Relaxed structures from a DFT study of Cp adsorbed on Ni/Si-terminated NiSi(111)

They can include metastable forms and reference structures, such as a clean host or a free molecule. Learned potentials proposed many of the starting structures, and made any amorphous part.

A slab (C5H5Ni42Si48), relaxed in rev-vdW-DF2 with the first 51 atoms held:
100
Lattice="12.2077 0 0 -3.6401 9.4845 0 0 0 25" pbc="T T F"
Si 10.925 0.632 6
Si 5.643 3.794 6
Si 0.36 6.955 6
Ni 10.224 2.833 6.214
Ni 4.942 5.995 6.214
Ni -0.341 9.156 6.214
Si 5.426 0.475 6.349
Si 0.144 3.637 6.349
Si 7.069 6.798 6.349
Si 1.746 1.488 6.425
Si 8.671 4.65 6.425
Si 3.389 7.811 6.425
Ni 3.874 2.291 6.56
Ni -1.409 5.453 6.56
Ni 5.516 8.614 6.56
Si 8.455 1.331 6.774
Si 3.172 4.492 6.774
Si -2.11 7.654 6.774
Ni 6.365 2.25 7.511
Ni 1.083 5.412 7.511
Ni 8.008 8.573 7.511
Ni -0.119 1.743 7.78
Ni 6.806 4.905 7.78
Ni 1.523 8.066 7.78
Si 9.998 2.662 8.517
Si 4.716 5.824 8.517
Si -0.567 8.985 8.517
Ni 2.372 1.702 8.731
Ni 9.297 4.863 8.731
Ni 4.015 8.025 8.731
Si 6.102 0.357 8.942
Si 4.499 2.505 8.866
Si 0.82 3.518 8.942
Si -0.783 5.667 8.866
Si 7.745 6.68 8.942
Si 6.142 8.828 8.866
Ni 8.229 1.16 9.077
Ni 2.947 4.321 9.077
Ni -2.336 7.483 9.077
Si 0.603 0.2 9.291
Si 7.528 3.361 9.291
Si 2.246 6.522 9.291
Ni 10.721 1.119 10.028
Ni 5.438 4.28 10.028
Ni 0.156 7.441 10.028
Ni 4.236 0.612 10.296
Ni -1.046 3.773 10.296
Ni 5.879 6.934 10.296
Si 2.147 1.531 11.033
Si 9.072 4.692 11.033
Si 3.789 7.854 11.033
Ni 1.443 3.723 11.239
Ni 8.365 6.893 11.213
Ni 6.711 0.563 11.254
Si 8.86 1.341 11.416
Si 3.59 4.531 11.401
Si -0.111 5.534 11.424
Si -1.725 7.685 11.384
Si 5.179 2.387 11.451
Ni 2.04 6.317 11.542
Si 6.831 8.689 11.521
Ni 0.398 0.027 11.591
Ni 7.311 3.176 11.584
Si -0.342 2.232 11.784
Si 6.626 5.4 11.794
Si 1.346 8.537 11.842
Ni 9.749 3.14 12.549
Ni 4.51 6.316 12.539
Ni -0.822 9.424 12.614
Ni 3.264 2.654 12.793
Ni -1.985 5.749 12.811
Ni 4.94 8.95 12.872
Si 6.529 0.337 13.645
Si 1.249 3.406 13.628
Ni 0.495 5.651 13.616
Si 8.238 6.651 13.621
Ni 5.715 2.559 13.679
Ni 7.472 8.909 13.749
Si 2.612 6.374 13.901
Si -1.014 7.448 13.92
Si 9.469 1.25 14.045
Ni -0.587 1.955 13.973
Si 7.851 3.245 13.952
Si 4.232 4.415 14.009
Ni 6.432 5.06 13.984
Si 1.029 0.406 14.102
Ni 1.192 8.208 14.103
Si 4.096 1.057 14.191
Si -1.105 4.141 14.238
Si 5.908 7.281 14.22
C -1.358 7.98 15.74
C 1.992 0.021 15.776
C 3.388 0.701 15.927
C 0.074 7.84 16.193
H -2.09 7.355 16.27
C 0.688 9.062 16.291
H 0.513 6.89 16.497
H 1.339 0.29 16.623
H 3.4 1.56 16.613
H 1.691 9.229 16.685

A slab (C5H5Ni42Si48), relaxed in rev-vdW-DF2 with the first 51 atoms held:
100
Lattice="12.2077 0 0 -3.6401 9.4845 0 0 0 25" pbc="T T F"
Si 10.925 0.632 6
Si 5.643 3.794 6
Si 0.36 6.955 6
Ni 10.224 2.833 6.214
Ni 4.942 5.995 6.214
Ni -0.341 9.156 6.214
Si 5.426 0.475 6.349
Si 0.144 3.637 6.349
Si 7.069 6.798 6.349
Si 1.746 1.488 6.425
Si 8.671 4.65 6.425
Si 3.389 7.811 6.425
Ni 3.874 2.291 6.56
Ni -1.409 5.453 6.56
Ni 5.516 8.614 6.56
Si 8.455 1.331 6.774
Si 3.172 4.492 6.774
Si -2.11 7.654 6.774
Ni 6.365 2.25 7.511
Ni 1.083 5.412 7.511
Ni 8.008 8.573 7.511
Ni -0.119 1.743 7.78
Ni 6.806 4.905 7.78
Ni 1.523 8.066 7.78
Si 9.998 2.662 8.517
Si 4.716 5.824 8.517
Si -0.567 8.985 8.517
Ni 2.372 1.702 8.731
Ni 9.297 4.863 8.731
Ni 4.015 8.025 8.731
Si 6.102 0.357 8.942
Si 4.499 2.505 8.866
Si 0.82 3.518 8.942
Si -0.783 5.667 8.866
Si 7.745 6.68 8.942
Si 6.142 8.828 8.866
Ni 8.229 1.16 9.077
Ni 2.947 4.321 9.077
Ni -2.336 7.483 9.077
Si 0.603 0.2 9.291
Si 7.528 3.361 9.291
Si 2.246 6.522 9.291
Ni 10.721 1.119 10.028
Ni 5.438 4.28 10.028
Ni 0.156 7.441 10.028
Ni 4.236 0.612 10.296
Ni -1.046 3.773 10.296
Ni 5.879 6.934 10.296
Si 2.147 1.531 11.033
Si 9.072 4.692 11.033
Si 3.789 7.854 11.033
Ni 6.722 0.57 11.213
Ni 8.369 6.884 11.237
Ni 1.429 3.725 11.255
Si 8.84 1.361 11.384
Si 3.578 4.504 11.416
Si -1.692 7.693 11.401
Si 6.814 8.695 11.425
Si 5.188 2.366 11.52
Si -0.105 5.548 11.451
Ni -3.242 9.477 11.542
Ni 7.323 3.188 11.592
Ni 2.027 6.337 11.583
Si -0.295 2.214 11.84
Si 6.583 5.394 11.784
Si 1.344 8.562 11.795
Ni 4.466 6.302 12.549
Ni -0.772 9.479 12.54
Ni 9.744 3.1 12.613
Ni -2.019 5.816 12.793
Ni 4.938 8.912 12.812
Ni 3.296 2.628 12.871
Si 6.596 0.332 13.622
Si 1.247 3.5 13.646
Si 8.173 6.569 13.625
Ni 7.419 8.814 13.618
Ni 5.828 2.588 13.748
Ni 0.431 5.721 13.68
Si 0.969 0.053 13.902
Si 9.551 1.125 13.923
Si 4.187 4.412 14.044
Ni 6.338 5.119 13.972
Si 2.568 6.409 13.95
Si -1.052 7.578 14.008
Ni 1.149 8.223 13.985
Ni -0.452 1.886 14.101
Si 7.953 3.569 14.1
Si 4.266 0.96 14.22
Si -1.187 4.218 14.19
Si 5.82 7.304 14.238
C 9.206 1.66 15.743
C 8.915 3.186 15.776
C 10.311 3.865 15.927
C 10.636 1.521 16.201
H 8.472 1.036 16.271
C -0.958 2.743 16.296
H 11.076 0.57 16.502
H 8.262 3.456 16.622
H 10.323 4.727 16.609
H 0.046 2.91 16.688

A slab (C5H5Ni42Si48), relaxed in rev-vdW-DF2 with the first 51 atoms held:
100
Lattice="12.2077 0 0 -3.6401 9.4845 0 0 0 25" pbc="T T F"
Si 10.925 0.632 6
Si 5.643 3.794 6
Si 0.36 6.955 6
Ni 10.224 2.833 6.214
Ni 4.942 5.995 6.214
Ni -0.341 9.156 6.214
Si 5.426 0.475 6.349
Si 0.144 3.637 6.349
Si 7.069 6.798 6.349
Si 1.746 1.488 6.425
Si 8.671 4.65 6.425
Si 3.389 7.811 6.425
Ni 3.874 2.291 6.56
Ni -1.409 5.453 6.56
Ni 5.516 8.614 6.56
Si 8.455 1.331 6.774
Si 3.172 4.492 6.774
Si -2.11 7.654 6.774
Ni 6.365 2.25 7.511
Ni 1.083 5.412 7.511
Ni 8.008 8.573 7.511
Ni -0.119 1.743 7.78
Ni 6.806 4.905 7.78
Ni 1.523 8.066 7.78
Si 9.998 2.662 8.517
Si 4.716 5.824 8.517
Si -0.567 8.985 8.517
Ni 2.372 1.702 8.731
Ni 9.297 4.863 8.731
Ni 4.015 8.025 8.731
Si 6.102 0.357 8.942
Si 4.499 2.505 8.866
Si 0.82 3.518 8.942
Si -0.783 5.667 8.866
Si 7.745 6.68 8.942
Si 6.142 8.828 8.866
Ni 8.229 1.16 9.077
Ni 2.947 4.321 9.077
Ni -2.336 7.483 9.077
Si 0.603 0.2 9.291
Si 7.528 3.361 9.291
Si 2.246 6.522 9.291
Ni 10.721 1.119 10.028
Ni 5.438 4.28 10.028
Ni 0.156 7.441 10.028
Ni 4.236 0.612 10.296
Ni -1.046 3.773 10.296
Ni 5.879 6.934 10.296
Si 2.147 1.531 11.033
Si 9.072 4.692 11.033
Si 3.789 7.854 11.033
Ni 1.46 3.721 11.191
Ni 8.371 6.86 11.223
Ni 6.686 0.57 11.41
Si 8.824 1.344 11.413
Si 3.583 4.489 11.385
Si -1.702 7.608 11.435
Si 6.856 8.695 11.418
Si -0.127 5.5 11.526
Si 5.225 2.4 11.58
Ni 2.014 6.314 11.581
Ni -3.227 9.477 11.568
Ni 7.341 3.204 11.704
Si -0.261 2.221 11.752
Si 6.575 5.398 11.754
Si 1.313 8.505 11.75
Ni 9.838 3.083 12.506
Ni 4.455 6.286 12.507
Ni -0.798 9.419 12.513
Ni 4.989 8.869 12.746
Ni 3.287 2.625 12.839
Ni -2.052 5.685 12.951
Si 1.28 3.459 13.591
Si 8.138 6.641 13.596
Ni 0.411 5.671 13.745
Ni 7.394 8.829 13.668
Si 4.357 0.874 13.922
Si 9.611 1.155 13.919
Ni -0.418 1.822 13.931
Si 8.274 4.029 13.869
Ni 6.299 5.169 13.911
Ni 5.646 2.701 14.005
Si 4.113 4.47 13.994
Si 2.546 6.377 13.963
Ni 1.102 8.133 13.964
Si 3.121 9.222 13.969
Si -2.684 9.464 13.964
Si -1.097 7.538 14.071
Si -1.018 3.992 14.344
Si 5.762 7.331 14.297
C 8.539 1.562 15.462
C 7.22 0.745 15.583
C 8.158 3.067 15.556
C 6.673 3.07 15.829
C 6.152 1.769 15.857
H 9.202 1.302 16.305
H 8.723 3.596 16.341
H 6.199 3.91 16.337
H 5.249 1.513 16.416
H 3.645 9.48 16.392

A slab (C5H5Ni42Si48), relaxed in rev-vdW-DF2 with the first 51 atoms held:
100
Lattice="12.2077 0 0 -3.6401 9.4845 0 0 0 25" pbc="T T F"
Si 10.925 0.632 6
Si 5.643 3.794 6
Si 0.36 6.955 6
Ni 10.224 2.833 6.214
Ni 4.942 5.995 6.214
Ni -0.341 9.156 6.214
Si 5.426 0.475 6.349
Si 0.144 3.637 6.349
Si 7.069 6.798 6.349
Si 1.746 1.488 6.425
Si 8.671 4.65 6.425
Si 3.389 7.811 6.425
Ni 3.874 2.291 6.56
Ni -1.409 5.453 6.56
Ni 5.516 8.614 6.56
Si 8.455 1.331 6.774
Si 3.172 4.492 6.774
Si -2.11 7.654 6.774
Ni 6.365 2.25 7.511
Ni 1.083 5.412 7.511
Ni 8.008 8.573 7.511
Ni -0.119 1.743 7.78
Ni 6.806 4.905 7.78
Ni 1.523 8.066 7.78
Si 9.998 2.662 8.517
Si 4.716 5.824 8.517
Si -0.567 8.985 8.517
Ni 2.372 1.702 8.731
Ni 9.297 4.863 8.731
Ni 4.015 8.025 8.731
Si 6.102 0.357 8.942
Si 4.499 2.505 8.866
Si 0.82 3.518 8.942
Si -0.783 5.667 8.866
Si 7.745 6.68 8.942
Si 6.142 8.828 8.866
Ni 8.229 1.16 9.077
Ni 2.947 4.321 9.077
Ni -2.336 7.483 9.077
Si 0.603 0.2 9.291
Si 7.528 3.361 9.291
Si 2.246 6.522 9.291
Ni 10.721 1.119 10.028
Ni 5.438 4.28 10.028
Ni 0.156 7.441 10.028
Ni 4.236 0.612 10.296
Ni -1.046 3.773 10.296
Ni 5.879 6.934 10.296
Si 2.147 1.531 11.033
Si 9.072 4.692 11.033
Si 3.789 7.854 11.033
Ni 8.38 6.881 11.201
Ni 6.695 0.561 11.288
Ni 1.403 3.731 11.302
Si 8.858 1.32 11.43
Si 5.193 2.39 11.394
Si 3.57 4.518 11.421
Si -1.692 7.659 11.427
Si -0.104 5.543 11.482
Ni 2.036 6.308 11.528
Si 6.806 8.679 11.516
Ni 7.331 3.167 11.577
Ni -3.259 9.471 11.57
Si -0.319 2.191 11.776
Si 6.625 5.396 11.771
Si 1.301 8.523 11.805
Ni 9.787 3.124 12.551
Ni -0.832 9.462 12.591
Ni 3.312 2.618 12.701
Ni 4.459 6.272 12.651
Ni -1.973 5.763 12.859
Ni 4.894 8.914 12.878
Ni 5.746 2.48 13.6
Si 8.208 6.617 13.601
Si 6.469 0.267 13.677
Ni 0.545 5.704 13.69
Ni 7.336 8.826 13.747
Si 2.558 6.739 13.79
Si 0.893 0.062 13.938
Si 7.861 3.157 13.95
Ni 6.483 4.999 13.941
Si 9.47 1.217 14.033
Ni -0.538 1.814 13.963
Si 1.444 3.142 14.028
Si -1.103 7.54 14.038
Ni 1.011 8.332 14.022
Si -0.895 4.039 14.083
Si 4.311 4.284 14.055
Si 3.99 1.106 14.3
Si 5.86 7.188 14.298
C 2.375 3.053 15.737
C 3.464 4.148 15.827
C 3.189 1.736 15.985
H 3.079 5.129 16.141
H 2.583 0.933 16.43
H 1.645 3.174 16.56
C 4.494 3.547 16.733
C 4.332 2.212 16.831
H 5.307 4.122 17.179
H 4.992 1.534 17.375
